Relaxed structures from a DFT study of these cases:
- the reaction MoCl5 → MoCl4* + Cl* at a full inhibitor layer of aniline (bound by aniline → C6H6N* + ½ H2; 2.0 per nm²), less one molecule per cell, on bare Co(0001)
- MoCl5 adsorbed on a full inhibitor layer of aniline (bound by aniline → C6H6N* + ½ H2; 2.0 per nm²), less one molecule per cell, on bare Co(0001)
- MoCl5 adsorbed on a full inhibitor layer of aniline (bound by aniline → C6H6N* + ½ H2; 2.0 per nm²) on bare Co(0001)

They can include metastable forms and reference structures, such as a clean host or a free molecule. Learned potentials proposed many of the starting structures, and made any amorphous part.

A slab (C18Cl5Co112H18MoN3, net moment 202 μB), relaxed in r2SCAN+rVV10 with the first 56 atoms held:
157
Lattice="13.0347 0 0 -6.5174 11.2884 0 0 0 25" pbc="T T F"
Co 3.724 0.537 6
Co 10.242 0.537 6
Co -0.466 1.344 6
Co 6.052 1.344 6
Co 1.862 2.15 6
Co 8.38 2.15 6
Co 4.19 2.957 6
Co 10.707 2.957 6
Co 0 3.763 6
Co 6.517 3.763 6
Co 2.328 4.569 6
Co 8.845 4.569 6
Co -1.862 5.375 6
Co 4.655 5.375 6
Co 0.465 6.182 6
Co 6.983 6.182 6
Co -3.724 6.988 6
Co 2.793 6.988 6
Co -1.397 7.794 6
Co 5.121 7.794 6
Co 0.931 8.601 6
Co 7.448 8.601 6
Co -3.259 9.407 6
Co 3.259 9.407 6
Co -0.931 10.213 6
Co 5.586 10.213 6
Co -5.121 11.02 6
Co 1.397 11.02 6
Co 5.121 0.269 8.001
Co 11.638 0.269 8.001
Co 0.931 1.075 8.001
Co 7.448 1.075 8.001
Co 3.259 1.881 8.001
Co 9.776 1.881 8.001
Co -0.931 2.688 8.001
Co 5.586 2.688 8.001
Co 1.397 3.494 8.001
Co 7.914 3.494 8.001
Co 3.724 4.3 8.001
Co 10.242 4.3 8.001
Co -0.465 5.107 8.001
Co 6.052 5.107 8.001
Co 1.862 5.913 8.001
Co 8.38 5.913 8.001
Co -2.328 6.719 8.001
Co 4.19 6.719 8.001
Co 0 7.526 8.001
Co 6.517 7.526 8.001
Co -4.19 8.332 8.001
Co 2.328 8.332 8.001
Co -1.862 9.138 8.001
Co 4.655 9.138 8.001
Co 0.466 9.945 8.001
Co 6.983 9.945 8.001
Co -3.724 10.751 8.001
Co 2.793 10.751 8.001
Co 10.258 0.541 10.05
Co 8.392 2.132 10.042
Co 6.519 3.748 10.041
Co 0.028 3.778 10.012
Co -1.847 5.369 10.049
Co 4.665 5.383 10.044
Co 7.023 6.192 10.049
Co -1.384 7.787 10.041
Co 5.122 7.795 10.037
Co -3.249 9.419 10.017
Co 3.245 9.414 10.03
Co 1.381 11.034 10.046
Co 3.741 0.525 10.072
Co 6.042 1.345 10.126
Co -0.451 1.353 10.056
Co 1.873 2.135 10.055
Co 4.197 2.958 10.072
Co 10.713 2.976 10.05
Co 2.351 4.607 10.07
Co 8.883 4.595 10.074
Co 0.508 6.218 10.086
Co -3.728 7 10.053
Co 2.794 7.002 10.103
Co 0.91 8.619 10.1
Co 7.435 8.629 10.054
Co -0.922 10.233 10.077
Co 5.596 10.22 10.058
Co -5.141 11.042 10.116
Co -0.884 2.716 11.916
Co 1.426 3.511 11.924
Co 7.97 3.525 11.904
Co -0.411 5.104 11.92
Co 6.085 5.117 11.911
Co -2.35 6.675 11.929
Co -4.204 8.338 11.925
Co -1.864 9.101 11.925
Co 4.626 9.155 11.912
Co 2.77 10.787 11.942
Co 11.669 0.268 11.98
Co 3.29 1.854 11.979
Co 9.839 1.885 11.96
Co 3.757 4.279 11.99
Co 4.244 6.729 11.976
Co 6.504 7.523 11.961
Co 2.333 8.385 12.004
Co -3.763 10.667 11.974
Co 5.073 0.259 12.145
Co 0.906 1.146 12.122
Co 7.432 1.113 12.055
Co 5.659 2.705 12.138
Co 10.335 4.295 12.118
Co 1.935 5.925 12.139
Co 8.391 5.942 12.1
Co -0.062 7.499 12.074
Co 6.936 9.909 12.108
Co 0.445 10.02 12.057
N 6.972 2.194 13.667
N 3.957 0.771 13.757
C 2.656 0.308 13.948
C 9.298 3.017 13.89
C 7.884 3.263 13.897
H 9.617 1.974 14.045
C 7.454 4.628 13.972
C 2.209 8.591 14.049
C -0.63 8.653 14.043
C 1.504 9.843 14.047
C -4.11 10.19 14.022
C 1.55 1.232 14.124
Cl 5.216 7.217 14.134
C 0.037 7.402 14.126
C 1.469 7.364 14.102
C -5.463 9.705 14.144
C 0.091 9.891 14.102
C 6.482 10.606 14.147
C 0.224 0.739 14.17
Cl 4.102 3.85 14.239
C 10.243 4.064 14.162
H 6.411 4.816 14.207
C 9.779 5.406 14.191
C 8.383 5.692 14.179
H 4.113 1.638 14.273
N 2.105 6.151 14.275
H -1.685 8.667 14.305
H 2.064 10.733 14.332
H 3.215 8.585 14.438
H -3.307 9.568 14.395
H -0.56 1.394 14.536
H 6.43 1.932 14.488
H 1.774 2.231 14.487
H -1.809 3.819 14.546
H 1.416 5.44 14.522
H -2.578 6.188 14.519
H -0.479 6.53 14.513
H 7.411 8.707 14.53
H 5.525 10.247 14.513
H -0.425 10.776 14.451
H 8.02 6.618 14.605
Mo 3.682 5.817 15.725
Cl 2.122 4.452 16.824
Cl 5.625 5.19 16.885
Cl 3.208 7.721 16.966

A slab (C18Cl5Co112H18MoN3, net moment 202.3 μB), relaxed in r2SCAN+rVV10 with the first 56 atoms held:
157
Lattice="13.0347 0 0 -6.5174 11.2884 0 0 0 25" pbc="T T F"
Co 3.724 0.537 6
Co 10.242 0.537 6
Co -0.466 1.344 6
Co 6.052 1.344 6
Co 1.862 2.15 6
Co 8.38 2.15 6
Co 4.19 2.957 6
Co 10.707 2.957 6
Co 0 3.763 6
Co 6.517 3.763 6
Co 2.328 4.569 6
Co 8.845 4.569 6
Co -1.862 5.375 6
Co 4.655 5.375 6
Co 0.465 6.182 6
Co 6.983 6.182 6
Co -3.724 6.988 6
Co 2.793 6.988 6
Co -1.397 7.794 6
Co 5.121 7.794 6
Co 0.931 8.601 6
Co 7.448 8.601 6
Co -3.259 9.407 6
Co 3.259 9.407 6
Co -0.931 10.213 6
Co 5.586 10.213 6
Co -5.121 11.02 6
Co 1.397 11.02 6
Co 5.121 0.269 8.001
Co 11.638 0.269 8.001
Co 0.931 1.075 8.001
Co 7.448 1.075 8.001
Co 3.259 1.881 8.001
Co 9.776 1.881 8.001
Co -0.931 2.688 8.001
Co 5.586 2.688 8.001
Co 1.397 3.494 8.001
Co 7.914 3.494 8.001
Co 3.724 4.3 8.001
Co 10.242 4.3 8.001
Co -0.465 5.107 8.001
Co 6.052 5.107 8.001
Co 1.862 5.913 8.001
Co 8.38 5.913 8.001
Co -2.328 6.719 8.001
Co 4.19 6.719 8.001
Co 0 7.526 8.001
Co 6.517 7.526 8.001
Co -4.19 8.332 8.001
Co 2.328 8.332 8.001
Co -1.862 9.138 8.001
Co 4.655 9.138 8.001
Co 0.466 9.945 8.001
Co 6.983 9.945 8.001
Co -3.724 10.751 8.001
Co 2.793 10.751 8.001
Co 10.281 0.542 10.043
Co 10.714 2.99 10.035
Co 0.029 3.767 10.046
Co 0.47 6.2 10.003
Co 7.022 6.177 10.027
Co 5.122 7.786 10.045
Co 0.955 8.625 10.05
Co 7.453 8.627 10.038
Co -3.254 9.426 10.045
Co 3.268 9.404 10.044
Co -0.923 10.225 10.041
Co 1.414 11.04 10.035
Co 3.724 0.545 10.068
Co -0.469 1.325 10.062
Co 6.042 1.365 10.09
Co 1.875 2.163 10.082
Co 8.376 2.162 10.055
Co 4.2 2.963 10.069
Co 6.531 3.749 10.065
Co 2.324 4.576 10.058
Co 8.836 4.567 10.118
Co -1.878 5.393 10.076
Co 4.649 5.401 10.06
Co -3.701 6.962 10.1
Co 2.824 7.019 10.104
Co -1.394 7.782 10.055
Co 5.613 10.23 10.113
Co -5.121 11.017 10.101
Co 9.801 1.861 11.912
Co -0.922 2.704 11.926
Co -0.443 5.125 11.91
Co 6.041 5.096 11.911
Co 1.817 5.957 11.916
Co 6.507 7.521 11.89
Co -4.154 8.315 11.934
Co -1.857 9.118 11.914
Co 4.654 9.131 11.948
Co 2.833 10.761 11.923
Co 5.153 0.249 12.018
Co 7.457 1.046 11.979
Co 0.912 1.127 11.975
Co 3.294 1.86 12.019
Co 3.695 4.28 11.979
Co 10.301 4.307 12.031
Co 0.036 7.555 11.951
Co 0.463 9.97 11.953
Co 11.647 0.268 12.149
Co 5.596 2.746 12.051
Co 7.987 3.411 12.104
Co 1.412 3.477 12.128
Co 8.284 5.941 12.084
Co -2.282 6.745 12.148
Co 2.307 8.407 12.1
Co 7.011 9.848 12.137
Co -3.713 10.741 12.072
Co 4.226 6.74 12.15
N 3.113 0.791 13.681
N 2.528 4.131 13.682
C 1.784 0.391 13.905
C 2.6 5.508 13.897
C 1.371 6.239 13.927
C 0.742 1.368 14.022
C 9.07 4.247 14.049
C 1.384 7.68 14.042
Cl 0.032 11.213 13.953
C 12.405 0.94 14.137
H 9.429 2.311 14.144
N 8.616 2.933 14.065
C -2.567 4.554 14.109
C 8.106 5.319 14.084
C 8.542 6.665 14.106
C -5.065 10.282 14.096
H 0.509 5.668 14.248
C -2.15 5.934 14.179
C 3.844 6.2 14.155
C -3.089 6.987 14.16
C 3.835 7.61 14.228
C 2.614 8.37 14.181
C 6.622 9.88 14.225
C 5.562 10.85 14.188
H 3.14 3.574 14.277
H 3.786 0.496 14.386
H 1.02 2.36 14.36
Cl 5.456 3.095 14.404
H 7.105 5.068 14.41
H 7.83 7.419 14.421
H 0.477 8.187 14.364
H -4.272 9.616 14.421
H 11.675 1.638 14.533
H -1.906 3.802 14.527
H 4.679 5.631 14.545
H -2.785 7.955 14.539
H -1.177 6.149 14.595
H 4.711 8.105 14.621
H 6.417 8.902 14.638
H 2.605 9.382 14.576
H 4.588 10.577 14.579
Mo 7.299 1.924 15.534
Cl 9.239 0.583 15.926
Cl 5.811 0.842 16.999
Cl 7.816 3.682 16.957

A slab (C18Cl5Co112H18MoN3, net moment 202.1 μB), relaxed in r2SCAN+rVV10 with the first 56 atoms held:
157
Lattice="13.0347 0 0 -6.5174 11.2884 0 0 0 25" pbc="T T F"
Co 3.724 0.537 6
Co 10.242 0.537 6
Co -0.466 1.344 6
Co 6.052 1.344 6
Co 1.862 2.15 6
Co 8.38 2.15 6
Co 4.19 2.957 6
Co 10.707 2.957 6
Co 0 3.763 6
Co 6.517 3.763 6
Co 2.328 4.569 6
Co 8.845 4.569 6
Co -1.862 5.375 6
Co 4.655 5.375 6
Co 0.465 6.182 6
Co 6.983 6.182 6
Co -3.724 6.988 6
Co 2.793 6.988 6
Co -1.397 7.794 6
Co 5.121 7.794 6
Co 0.931 8.601 6
Co 7.448 8.601 6
Co -3.259 9.407 6
Co 3.259 9.407 6
Co -0.931 10.213 6
Co 5.586 10.213 6
Co -5.121 11.02 6
Co 1.397 11.02 6
Co 5.121 0.269 8.001
Co 11.638 0.269 8.001
Co 0.931 1.075 8.001
Co 7.448 1.075 8.001
Co 3.259 1.881 8.001
Co 9.776 1.881 8.001
Co -0.931 2.688 8.001
Co 5.586 2.688 8.001
Co 1.397 3.494 8.001
Co 7.914 3.494 8.001
Co 3.724 4.3 8.001
Co 10.242 4.3 8.001
Co -0.465 5.107 8.001
Co 6.052 5.107 8.001
Co 1.862 5.913 8.001
Co 8.38 5.913 8.001
Co -2.328 6.719 8.001
Co 4.19 6.719 8.001
Co 0 7.526 8.001
Co 6.517 7.526 8.001
Co -4.19 8.332 8.001
Co 2.328 8.332 8.001
Co -1.862 9.138 8.001
Co 4.655 9.138 8.001
Co 0.466 9.945 8.001
Co 6.983 9.945 8.001
Co -3.724 10.751 8.001
Co 2.793 10.751 8.001
Co -0.447 1.334 10.046
Co 6.515 3.744 10.035
Co 0.022 3.772 10.04
Co 8.866 4.577 10.049
Co 4.639 5.398 10.04
Co 0.48 6.188 10.013
Co 7.026 6.177 10.019
Co -1.39 7.787 10.036
Co 5.117 7.781 10.048
Co 0.954 8.621 10.034
Co 7.449 8.621 10.041
Co -3.263 9.403 10.008
Co 3.253 9.414 10.048
Co 3.727 0.521 10.065
Co 10.26 0.57 10.075
Co 6.029 1.347 10.143
Co 1.855 2.144 10.097
Co 8.396 2.14 10.087
Co 4.204 2.961 10.052
Co 10.691 2.953 10.07
Co 2.318 4.563 10.073
Co -1.863 5.403 10.074
Co -3.704 6.974 10.098
Co 2.818 7.007 10.108
Co -0.931 10.246 10.059
Co 5.59 10.202 10.068
Co -5.147 11.026 10.107
Co 1.408 11.049 10.052
Co -0.886 2.689 11.894
Co 7.906 3.52 11.928
Co -0.446 5.093 11.942
Co 6.032 5.128 11.883
Co 6.532 7.502 11.9
Co 0.025 7.561 11.914
Co -4.181 8.33 11.947
Co -1.86 9.143 11.889
Co 4.626 9.113 11.945
Co 0.47 9.961 11.937
Co 2.844 10.774 11.94
Co 11.664 0.262 11.975
Co 7.46 1.06 12.038
Co 3.348 1.867 11.962
Co 3.703 4.286 11.971
Co 10.307 4.294 11.991
Co 8.363 5.921 12.047
Co 1.803 5.96 11.953
Co -3.752 10.672 11.965
Co 0.906 1.098 12.105
Co 5.64 2.76 12.062
Co 1.458 3.473 12.128
Co 4.255 6.726 12.131
Co -2.271 6.791 12.139
Co 2.312 8.376 12.088
Co 6.933 9.859 12.116
Co 5.123 0.256 12.244
Co 9.761 1.896 12.193
N 3.827 0.975 13.662
N 2.644 4.065 13.719
C 2.583 0.369 13.909
C 8.675 4.76 13.862
C 2.752 5.44 13.917
C 9.902 4.011 13.987
C -1.908 4.729 14.041
C 1.548 6.207 13.991
C -4.017 10.237 14.013
Cl 0.324 11.017 13.971
C 1.404 1.169 14.132
N 9.806 2.623 14.1
C 4.029 6.09 14.124
C 8.648 6.171 14.068
C 1.623 7.646 14.088
C -5.316 9.61 14.127
C 0.141 0.548 14.172
H 7.778 4.23 14.16
C -1.919 6.169 14.151
C -3.142 6.881 14.157
C 4.081 7.5 14.188
C 2.877 8.296 14.156
C 6.543 10.402 14.153
H 3.319 3.525 14.26
H -1.011 4.19 14.339
H 4.265 1.469 14.438
H 0.676 5.684 14.359
H 0.748 8.193 14.425
H -3.123 9.736 14.365
H 12.318 1.1 14.54
H 1.524 2.19 14.469
Cl 5.974 3.009 14.456
H 4.86 5.485 14.472
H 7.759 6.594 14.522
H 7.662 8.6 14.512
H 2.919 9.312 14.533
H 5.616 9.987 14.527
H 10.633 2.247 14.56
H -1.046 6.664 14.556
H -3.136 7.874 14.582
H 4.987 7.962 14.564
Mo 8.108 1.672 15.185
Cl 9.878 0.138 15.645
Cl 8.709 3.348 16.716
Cl 6.709 0.784 16.87

A slab (C18Co112H18N3, net moment 199.2 μB), relaxed in r2SCAN+rVV10 with the first 56 atoms held:
151
Lattice="13.0347 0 0 -6.5174 11.2884 0 0 0 22.5" pbc="T T F"
Co 3.724 0.537 6
Co 10.242 0.537 6
Co -0.466 1.344 6
Co 6.052 1.344 6
Co 1.862 2.15 6
Co 8.38 2.15 6
Co 4.19 2.957 6
Co 10.707 2.957 6
Co 0 3.763 6
Co 6.517 3.763 6
Co 2.328 4.569 6
Co 8.845 4.569 6
Co -1.862 5.375 6
Co 4.655 5.375 6
Co 0.465 6.182 6
Co 6.983 6.182 6
Co -3.724 6.988 6
Co 2.793 6.988 6
Co -1.397 7.794 6
Co 5.121 7.794 6
Co 0.931 8.601 6
Co 7.448 8.601 6
Co -3.259 9.407 6
Co 3.259 9.407 6
Co -0.931 10.213 6
Co 5.586 10.213 6
Co -5.121 11.02 6
Co 1.397 11.02 6
Co 5.121 0.269 8.001
Co 11.638 0.269 8.001
Co 0.931 1.075 8.001
Co 7.448 1.075 8.001
Co 3.259 1.881 8.001
Co 9.776 1.881 8.001
Co -0.931 2.688 8.001
Co 5.586 2.688 8.001
Co 1.397 3.494 8.001
Co 7.914 3.494 8.001
Co 3.724 4.3 8.001
Co 10.242 4.3 8.001
Co -0.465 5.107 8.001
Co 6.052 5.107 8.001
Co 1.862 5.913 8.001
Co 8.38 5.913 8.001
Co -2.328 6.719 8.001
Co 4.19 6.719 8.001
Co 0 7.526 8.001
Co 6.517 7.526 8.001
Co -4.19 8.332 8.001
Co 2.328 8.332 8.001
Co -1.862 9.138 8.001
Co 4.655 9.138 8.001
Co 0.466 9.945 8.001
Co 6.983 9.945 8.001
Co -3.724 10.751 8.001
Co 2.793 10.751 8.001
Co 10.251 0.544 10.044
Co -0.447 1.351 10.042
Co 4.172 2.955 10.036
Co 10.701 2.978 10.043
Co 0.017 3.778 10.006
Co 6.527 3.77 10.02
Co 4.671 5.384 10.033
Co 5.114 7.793 10.017
Co -3.248 9.419 10.014
Co 3.247 9.414 10.035
Co 3.74 0.532 10.093
Co 6.067 1.313 10.082
Co 1.87 2.13 10.058
Co 8.379 2.149 10.075
Co 2.333 4.604 10.052
Co 8.856 4.597 10.136
Co -1.869 5.368 10.053
Co 0.489 6.215 10.087
Co 7.014 6.188 10.059
Co -3.745 6.994 10.067
Co 2.776 7.002 10.09
Co -1.391 7.779 10.054
Co 0.918 8.611 10.12
Co 7.434 8.641 10.05
Co -0.916 10.224 10.077
Co 5.602 10.218 10.052
Co -5.141 11.038 10.132
Co 1.394 11.03 10.086
Co 11.676 0.264 11.948
Co -0.88 2.704 11.898
Co 5.573 2.72 11.88
Co 1.416 3.502 11.908
Co 3.737 4.316 11.948
Co -0.456 5.098 11.914
Co 6.056 5.14 11.95
Co 4.239 6.728 11.948
Co 6.508 7.544 11.93
Co -4.208 8.353 11.919
Co -1.859 9.121 11.922
Co 4.684 9.14 11.911
Co 3.306 1.887 12.04
Co 9.856 1.883 11.954
Co 7.861 3.493 12.006
Co -2.385 6.673 11.951
Co 2.399 8.369 12.028
Co -3.73 10.683 11.978
Co 2.815 10.762 11.965
Co 5.126 0.297 12.119
Co 7.477 1.102 12.098
Co 0.909 1.151 12.131
Co 10.296 4.246 12.113
Co 1.918 5.887 12.1
Co -0.072 7.494 12.096
Co 0.457 9.98 12.075
Co 8.34 5.967 12.216
Co 6.951 9.908 12.181
N 4.116 0.968 13.769
N 7.35 2.257 13.769
C 2.822 0.457 13.943
C 9.551 3.291 13.952
C 8.107 3.394 13.994
C 1.916 9.505 14.026
C -3.893 10.334 14.034
C 1.68 1.342 14.1
H 6.398 2.41 14.106
C 10.354 4.458 14.147
C 7.504 4.699 14.094
N 2.168 5.796 14.145
C 1.605 7.031 14.098
C 2.473 8.188 14.063
C -0.345 8.579 14.145
C 0.506 9.729 14.133
C 0.37 0.805 14.18
H 9.967 2.308 14.193
C -3.315 5.747 14.174
C 0.174 7.258 14.156
C -5.233 9.799 14.16
C 6.681 10.664 14.193
H 4.266 1.81 14.319
H 6.437 4.758 14.311
C 8.308 5.86 14.286
H 2.578 10.344 14.252
H 1.87 2.362 14.422
H 1.466 5.106 14.409
H -2.711 6.611 14.441
H 3.497 8.042 14.392
H -1.384 8.721 14.427
H -3.059 9.744 14.392
H -0.433 1.439 14.538
H -1.664 4.358 14.509
H -0.446 6.437 14.502
H 7.692 8.795 14.549
H 0.139 10.672 14.519
H 5.738 10.289 14.57
H 7.858 6.764 14.671

A slab (C18Cl5Co112H18MoN3, net moment 201.9 μB), relaxed in r2SCAN+rVV10 with the first 56 atoms held:
157
Lattice="13.0347 0 0 -6.5174 11.2884 0 0 0 25" pbc="T T F"
Co 3.724 0.537 6
Co 10.242 0.537 6
Co -0.466 1.344 6
Co 6.052 1.344 6
Co 1.862 2.15 6
Co 8.38 2.15 6
Co 4.19 2.957 6
Co 10.707 2.957 6
Co 0 3.763 6
Co 6.517 3.763 6
Co 2.328 4.569 6
Co 8.845 4.569 6
Co -1.862 5.375 6
Co 4.655 5.375 6
Co 0.465 6.182 6
Co 6.983 6.182 6
Co -3.724 6.988 6
Co 2.793 6.988 6
Co -1.397 7.794 6
Co 5.121 7.794 6
Co 0.931 8.601 6
Co 7.448 8.601 6
Co -3.259 9.407 6
Co 3.259 9.407 6
Co -0.931 10.213 6
Co 5.586 10.213 6
Co -5.121 11.02 6
Co 1.397 11.02 6
Co 5.121 0.269 8.001
Co 11.638 0.269 8.001
Co 0.931 1.075 8.001
Co 7.448 1.075 8.001
Co 3.259 1.881 8.001
Co 9.776 1.881 8.001
Co -0.931 2.688 8.001
Co 5.586 2.688 8.001
Co 1.397 3.494 8.001
Co 7.914 3.494 8.001
Co 3.724 4.3 8.001
Co 10.242 4.3 8.001
Co -0.465 5.107 8.001
Co 6.052 5.107 8.001
Co 1.862 5.913 8.001
Co 8.38 5.913 8.001
Co -2.328 6.719 8.001
Co 4.19 6.719 8.001
Co 0 7.526 8.001
Co 6.517 7.526 8.001
Co -4.19 8.332 8.001
Co 2.328 8.332 8.001
Co -1.862 9.138 8.001
Co 4.655 9.138 8.001
Co 0.466 9.945 8.001
Co 6.983 9.945 8.001
Co -3.724 10.751 8.001
Co 2.793 10.751 8.001
Co 10.259 0.544 10.05
Co 1.875 2.137 10.05
Co 8.391 2.133 10.044
Co 0.029 3.777 10.013
Co 6.519 3.751 10.037
Co -1.845 5.368 10.048
Co 4.665 5.382 10.049
Co -3.729 6.999 10.05
Co -1.385 7.787 10.041
Co 5.123 7.796 10.041
Co -3.249 9.419 10.012
Co 3.246 9.41 10.033
Co 1.382 11.032 10.044
Co 3.745 0.524 10.073
Co 6.046 1.343 10.125
Co -0.45 1.353 10.057
Co 4.194 2.963 10.069
Co 10.714 2.977 10.051
Co 2.353 4.606 10.078
Co 8.883 4.598 10.076
Co 0.508 6.216 10.087
Co 7.022 6.195 10.05
Co 2.794 7.003 10.102
Co 0.908 8.617 10.101
Co 7.434 8.632 10.052
Co -0.921 10.231 10.072
Co 5.594 10.218 10.063
Co -5.139 11.043 10.11
Co -0.886 2.716 11.916
Co 1.431 3.514 11.927
Co 7.966 3.526 11.904
Co -0.412 5.101 11.922
Co 6.087 5.12 11.914
Co -2.354 6.676 11.922
Co -4.207 8.337 11.917
Co -1.861 9.107 11.922
Co 4.623 9.151 11.927
Co 2.775 10.785 11.935
Co 11.668 0.267 11.981
Co 3.303 1.85 11.974
Co 9.838 1.887 11.965
Co 3.766 4.281 12.01
Co 4.238 6.732 11.976
Co 6.506 7.53 11.964
Co 2.316 8.39 12.006
Co -3.76 10.662 11.969
Co 7.44 1.11 12.063
Co 0.911 1.153 12.11
Co 5.663 2.696 12.112
Co 10.329 4.294 12.11
Co 1.939 5.931 12.139
Co 8.391 5.946 12.11
Co -0.074 7.495 12.081
Co 6.944 9.919 12.107
Co 0.449 10.025 12.058
Co 5.08 0.265 12.153
N 3.974 0.869 13.747
N 6.954 2.205 13.661
C 2.676 0.391 13.934
C 9.279 3.029 13.893
C 7.864 3.274 13.894
C 7.432 4.64 13.953
C -0.713 8.56 14.031
C -4.067 10.27 14.022
C 1.558 1.3 14.107
H 9.6 1.988 14.057
C 0.015 7.346 14.126
Cl 5.203 7.33 14.113
C 1.447 7.377 14.103
C 2.133 8.634 14.053
C -5.414 9.765 14.142
C -0.045 9.834 14.093
C 1.37 9.854 14.072
C 6.518 10.651 14.143
C 0.24 0.788 14.158
C 10.22 4.079 14.161
H 6.385 4.825 14.179
C 9.753 5.421 14.184
C 8.357 5.706 14.176
H 4.139 1.719 14.283
Cl 4.083 3.932 14.289
N 2.134 6.191 14.274
H -1.765 8.523 14.298
H -3.254 9.67 14.406
H -0.604 10.692 14.446
H 1.879 10.759 14.39
H -0.553 1.434 14.519
H 6.408 1.94 14.479
H 1.77 2.306 14.457
H -1.832 3.84 14.549
H 1.476 5.449 14.514
H -2.604 6.202 14.512
H -0.458 6.448 14.509
H 3.136 8.669 14.451
H 7.474 8.767 14.535
H 5.565 10.284 14.508
H 7.99 6.628 14.607
Mo 3.7 5.926 15.743
Cl 2.161 4.608 16.913
Cl 5.678 5.342 16.857
Cl 3.222 7.844 16.958

A slab (C18Cl5Co112H18MoN3, net moment 202.1 μB), relaxed in r2SCAN+rVV10 with the first 56 atoms held:
157
Lattice="13.0347 0 0 -6.5174 11.2884 0 0 0 25" pbc="T T F"
Co 3.724 0.537 6
Co 10.242 0.537 6
Co -0.466 1.344 6
Co 6.052 1.344 6
Co 1.862 2.15 6
Co 8.38 2.15 6
Co 4.19 2.957 6
Co 10.707 2.957 6
Co 0 3.763 6
Co 6.517 3.763 6
Co 2.328 4.569 6
Co 8.845 4.569 6
Co -1.862 5.375 6
Co 4.655 5.375 6
Co 0.465 6.182 6
Co 6.983 6.182 6
Co -3.724 6.988 6
Co 2.793 6.988 6
Co -1.397 7.794 6
Co 5.121 7.794 6
Co 0.931 8.601 6
Co 7.448 8.601 6
Co -3.259 9.407 6
Co 3.259 9.407 6
Co -0.931 10.213 6
Co 5.586 10.213 6
Co -5.121 11.02 6
Co 1.397 11.02 6
Co 5.121 0.269 8.001
Co 11.638 0.269 8.001
Co 0.931 1.075 8.001
Co 7.448 1.075 8.001
Co 3.259 1.881 8.001
Co 9.776 1.881 8.001
Co -0.931 2.688 8.001
Co 5.586 2.688 8.001
Co 1.397 3.494 8.001
Co 7.914 3.494 8.001
Co 3.724 4.3 8.001
Co 10.242 4.3 8.001
Co -0.465 5.107 8.001
Co 6.052 5.107 8.001
Co 1.862 5.913 8.001
Co 8.38 5.913 8.001
Co -2.328 6.719 8.001
Co 4.19 6.719 8.001
Co 0 7.526 8.001
Co 6.517 7.526 8.001
Co -4.19 8.332 8.001
Co 2.328 8.332 8.001
Co -1.862 9.138 8.001
Co 4.655 9.138 8.001
Co 0.466 9.945 8.001
Co 6.983 9.945 8.001
Co -3.724 10.751 8.001
Co 2.793 10.751 8.001
Co 0.018 3.768 10.011
Co 6.516 3.76 10.031
Co -1.86 5.371 10.048
Co 7.014 6.187 10.043
Co -1.383 7.791 10.026
Co 5.118 7.789 10.046
Co 7.441 8.628 10.048
Co -3.245 9.422 10.007
Co 3.74 0.541 10.072
Co 10.252 0.542 10.055
Co -0.454 1.348 10.051
Co 6.056 1.34 10.103
Co 1.866 2.141 10.056
Co 8.385 2.131 10.055
Co 4.185 2.971 10.071
Co 10.705 2.976 10.06
Co 2.349 4.604 10.093
Co 8.874 4.594 10.075
Co 4.656 5.372 10.064
Co 0.495 6.212 10.069
Co -3.73 6.996 10.059
Co 2.784 7.004 10.106
Co 0.943 8.628 10.104
Co 3.268 9.403 10.067
Co -0.908 10.235 10.055
Co 5.594 10.204 10.071
Co -5.137 11.041 10.097
Co 1.397 11.03 10.059
Co -0.91 2.698 11.928
Co 1.408 3.493 11.928
Co 7.962 3.517 11.906
Co -0.459 5.085 11.898
Co 6.08 5.112 11.926
Co -2.327 6.711 11.936
Co 6.54 7.519 11.942
Co -4.192 8.352 11.922
Co -1.853 9.136 11.904
Co -3.737 10.683 11.95
Co 11.655 0.257 11.959
Co 3.295 1.875 12.002
Co 9.812 1.875 11.979
Co 5.644 2.695 12.026
Co 4.193 6.686 11.989
Co -0.055 7.552 12.005
Co 4.677 9.121 11.999
Co 2.785 10.745 11.96
Co 5.076 0.291 12.097
Co 0.903 1.13 12.094
Co 7.422 1.102 12.1
Co 3.736 4.287 12.068
Co 10.306 4.301 12.117
Co 1.811 5.899 12.116
Co 8.395 5.954 12.103
Co 2.346 8.364 12.078
Co 6.973 9.936 12.088
Co 0.411 10.03 12.066
N 6.807 2.266 13.639
N 4.086 0.886 13.747
C 2.801 0.368 13.922
C 9.149 3.026 13.906
C 7.741 3.306 13.895
C 7.335 4.68 13.943
Cl 5.313 7.604 13.884
C 1.006 7.351 14.026
C -0.266 7.994 14.042
C -3.923 10.246 14.005
C 1.669 1.259 14.071
H 9.446 1.978 14.07
H 6.277 4.887 14.14
C 2.212 8.116 14.118
C -0.294 9.441 14.07
C 2.166 9.525 14.082
C -5.266 9.736 14.128
C 0.9 10.203 14.104
C 0.36 0.741 14.161
H 4.196 1.774 14.24
C 10.116 4.052 14.176
C 9.675 5.4 14.213
H 0.252 5.512 14.232
C 8.288 5.72 14.179
N 1.163 5.969 14.16
C 6.659 10.607 14.16
H 1.857 2.268 14.417
Cl 3.739 4.105 14.448
H -3.111 9.621 14.355
H -1.193 9.937 14.412
H 3.053 10.076 14.388
H -0.42 1.391 14.54
H 6.308 1.927 14.458
H -1.093 7.458 14.492
H 3.086 7.614 14.504
H 7.637 8.726 14.49
H 5.715 10.226 14.527
H 0.864 11.224 14.461
H -1.947 3.792 14.583
H -2.666 6.16 14.553
H 7.944 6.662 14.584
Mo 2.152 5.415 15.928
Cl 0.5 3.684 15.966
Cl 4.088 6.254 16.92
Cl 0.766 6.845 17.151
